Relaxed structures: F-43m CdS(110) on Fm-3m Li2Se(110)

1 cell of CdS(110) on 1 of Li2Se(110), with [1-10] along [1-10]; the film is strained by +1.6% and +1.6% in the plane and −1.7% along its normal. The learned potential PET-MAD placed the film on the substrate, for up to three pairs of terminations. DFT then relaxed up to 6 Å on each side of the interface, with the rest of the substrate held and the rest of the film rigid, and the same atoms of each slab alone.

The interface (11 Cd, 18 Li, 11 S and 9 Se atoms), relaxed in r2SCAN+rVV10:
49
Lattice="4.2101 0 0 0 5.9539 0 0 0 53.76" pbc="T T F"
Se 0.004 5.953 7.236
Li 2.107 1.322 7.341
Li 2.109 4.629 7.335
Li 4.21 1.465 9.319
Se 2.108 2.977 9.28
Li 0 4.489 9.323
Se 0.001 0 11.433
Li 2.105 1.487 11.416
Li 2.109 4.47 11.417
Li 0 1.489 13.511
Se 2.105 2.977 13.511
Li 0 4.465 13.511
Se 0 0 15.616
Li 2.105 1.489 15.616
Li 2.105 4.465 15.616
Li 0 1.489 17.721
Se 2.105 2.977 17.721
Li 0 4.465 17.721
Li 2.105 1.483 19.812
Li 2.106 4.463 19.816
Se 0 5.953 19.817
Li 0 1.507 21.895
Se 2.106 2.963 21.924
Li 0.001 4.454 21.894
Li 2.107 4.515 23.916
Se 0.002 0.027 23.97
Li 2.107 1.549 24.179
S 2.107 3.146 26.028
Cd 0.002 4.571 26.24
Cd 2.108 1.668 28.088
S 0.004 0.236 28.172
S 2.109 3.191 30.146
Cd 0.004 4.629 30.177
S 0.005 0.227 32.19
Cd 2.11 1.674 32.192
S 2.11 3.203 34.228
Cd 0.005 4.651 34.229
S 0.005 0.227 36.266
Cd 2.11 1.674 36.267
S 2.11 3.203 38.303
Cd 0.005 4.651 38.304
S 0.005 0.227 40.341
Cd 2.11 1.674 40.342
Cd 0.006 4.609 42.32
S 2.111 3.164 42.405
S 0.008 0.201 44.364
Cd 2.114 1.638 44.511
Cd 0.009 4.209 45.932
S 2.114 3.087 46.559

The strained slab of F-43m CdS(110) alone (11 Cd and 11 S atoms), relaxed in r2SCAN+rVV10:
22
Lattice="4.2101 0 0 0 5.9539 0 0 0 33.6" pbc="T T F"
S 2.112 3.091 6.508
Cd 0.007 4.211 7.133
Cd 2.113 1.636 8.555
S 0.007 0.2 8.705
S 2.111 3.163 10.662
Cd 0.006 4.607 10.746
S 0.006 0.227 12.723
Cd 2.111 1.674 12.725
S 2.111 3.203 14.761
Cd 0.006 4.651 14.762
S 0.006 0.227 16.799
Cd 2.111 1.674 16.8
S 2.111 3.203 18.836
Cd 0.006 4.651 18.837
S 0.006 0.227 20.874
Cd 2.111 1.674 20.875
S 2.112 3.164 22.938
Cd 0.007 4.609 22.853
S 0.009 0.201 24.897
Cd 2.115 1.638 25.044
Cd 0.01 4.209 26.465
S 2.115 3.087 27.091
